Relaxed structures: Cc Cu2GeS3(010) on P42/nmc ZrO2(100)

1 cell of Cu2GeS3(010) on 2 of ZrO2(100), with [100] along [011]; the film is strained by −0.4% and −3.3% in the plane and +1.2% along its normal. The learned potential PET-MAD placed the film on the substrate, for up to three pairs of terminations. DFT then relaxed up to 6 Å on each side of the interface, with the rest of the substrate held and the rest of the film rigid, and the same atoms of each slab alone.

The interface (16 Cu, 8 Ge, 44 O, 24 S and 22 Zr atoms), relaxed in r2SCAN+rVV10:
114
Lattice="3.5958 5.2012 0 -3.5958 5.2012 0 0 0 56" pbc="T T F"
O -1.799 6.178 7.416
O 1.797 6.178 7.416
O -1.799 3.429 7.471
O 1.797 3.428 7.471
Zr 0 2.107 7.755
Zr 0 7.309 7.755
Zr -1.797 4.759 9.021
Zr 1.799 4.759 9.021
O 0.001 0.749 9.275
O -0.001 3.389 9.308
O 0.001 5.95 9.275
O -0.001 8.59 9.308
O -1.8 4.185 11.085
O 1.796 4.185 11.085
Zr 0.003 2.546 11.242
O -1.797 6.799 11.239
O 1.799 6.799 11.239
Zr 0.003 7.747 11.242
O 0 1.041 12.927
O 0 3.642 12.927
Zr -1.798 5.201 12.927
Zr 1.798 5.201 12.927
O 0 6.242 12.927
O 0 8.843 12.927
Zr 0 2.601 14.725
O -1.798 4.16 14.725
O 1.798 4.16 14.725
O -1.798 6.761 14.725
O 1.798 6.761 14.725
Zr 0 7.802 14.725
O 0 1.041 16.523
O 0 3.642 16.523
Zr -1.798 5.201 16.523
Zr 1.798 5.201 16.523
O 0 6.242 16.523
O 0 8.843 16.523
Zr 0 2.601 18.32
O -1.798 4.16 18.32
O 1.798 4.16 18.32
O -1.798 6.761 18.32
O 1.798 6.761 18.32
Zr 0 7.802 18.32
O 0 1.041 20.118
O 0 3.642 20.118
Zr -1.798 5.201 20.118
Zr 1.798 5.201 20.118
O 0 6.242 20.118
O 0 8.843 20.118
Zr -0.009 2.583 21.879
O -1.8 4.175 21.924
O 1.8 4.165 21.896
O 1.799 6.751 21.899
Zr 0.009 7.784 21.882
O -1.799 6.774 21.951
O 0.032 3.664 23.648
O -0.032 8.865 23.654
O -0.063 1.035 23.847
Zr 1.796 5.037 23.754
O 0.061 6.237 23.834
Zr -1.796 5.043 23.883
O -1.792 3.537 25.236
O 1.791 3.704 25.334
Zr 0.067 2.516 25.406
Zr -0.066 7.718 25.41
O -1.791 6.387 25.675
O 1.783 6.37 26.079
S -0.026 4.008 27.636
Ge 1.796 5.302 27.565
Cu -1.79 5.457 27.623
S 0.033 9.232 27.597
S 1.793 6.584 29.367
Cu -0.031 2.769 29.536
S -1.782 6.678 29.485
Cu 0.05 7.988 29.472
Ge -1.913 5.387 31.277
Cu 1.836 5.41 31.296
S -0.004 9.202 31.349
S -0.001 4.091 31.356
S 1.805 6.599 33.224
S -1.801 6.675 33.202
Cu 0.038 8.002 33.239
Ge -0.105 2.783 33.263
S 0.007 4.032 35.068
Cu -1.788 5.388 35.072
Cu 1.808 5.391 35.13
S 0.005 9.231 35.134
Ge -0.108 7.98 36.938
Cu 0.038 2.804 36.962
S -1.795 6.597 36.977
S 1.797 6.678 37
S 0.007 3.998 38.877
Cu -1.76 5.401 38.892
Ge 1.693 5.383 38.916
S -0.003 9.275 38.855
S 1.805 6.632 40.72
Cu 0.01 7.988 40.725
Cu 0.01 2.79 40.783
S -1.792 6.631 40.787
Ge -1.906 5.38 42.591
Cu 1.836 5.404 42.615
S 0.003 9.197 42.63
S -0.001 4.077 42.653
S 1.817 6.582 44.543
S -1.805 6.664 44.518
Cu 0.046 7.994 44.531
Ge -0.1 2.79 44.562
S 0.017 4.054 46.352
Cu -1.817 5.426 46.459
S -0.02 9.207 46.456
Cu 1.812 5.494 46.555
Cu 0.016 2.308 47.701
Ge 0.029 7.505 47.821
S -1.765 6.526 48.482
S 1.812 6.583 48.579

The strained slab of Cc Cu2GeS3(010) alone (16 Cu, 8 Ge and 24 S atoms), relaxed in r2SCAN+rVV10:
48
Lattice="3.5958 5.2012 0 -3.5958 5.2012 0 0 0 34.56" pbc="T T F"
S 0.037 9.163 6.607
S 0.039 3.884 6.737
Ge 1.844 4.838 7.443
Cu -1.768 4.878 7.488
Cu -0.023 8.094 8.615
Cu -0.011 2.779 8.739
S 1.762 6.597 8.75
S -1.777 6.618 8.859
S 0 4.035 10.691
Ge -1.902 5.356 10.652
Cu 1.846 5.376 10.664
S 0.013 9.149 10.663
Ge -0.099 2.753 12.62
S -1.795 6.645 12.558
S 1.811 6.569 12.581
Cu 0.044 7.972 12.595
S 0.013 4.002 14.424
Cu -1.782 5.358 14.429
Cu 1.813 5.361 14.487
S 0.011 9.201 14.491
Cu 0.043 2.774 16.319
S -1.789 6.567 16.334
Ge -0.103 7.951 16.294
S 1.802 6.648 16.357
S 0.013 3.969 18.234
Cu -1.754 5.371 18.248
S 0.003 9.245 18.211
Ge 1.699 5.353 18.273
Cu 0.016 2.76 20.14
S -1.787 6.601 20.144
S 1.811 6.602 20.077
Cu 0.016 7.958 20.081
Ge -1.901 5.35 21.947
S 0.005 4.048 22.01
Cu 1.841 5.374 21.972
S 0.009 9.168 21.986
Ge -0.094 2.76 23.919
S -1.799 6.634 23.875
S 1.822 6.553 23.9
Cu 0.052 7.964 23.887
S 0.023 4.024 25.708
Cu -1.812 5.396 25.816
S -0.014 9.177 25.813
Cu 1.817 5.464 25.912
Cu 0.022 2.278 27.057
Ge 0.035 7.476 27.178
S -1.759 6.497 27.838
S 1.818 6.553 27.935
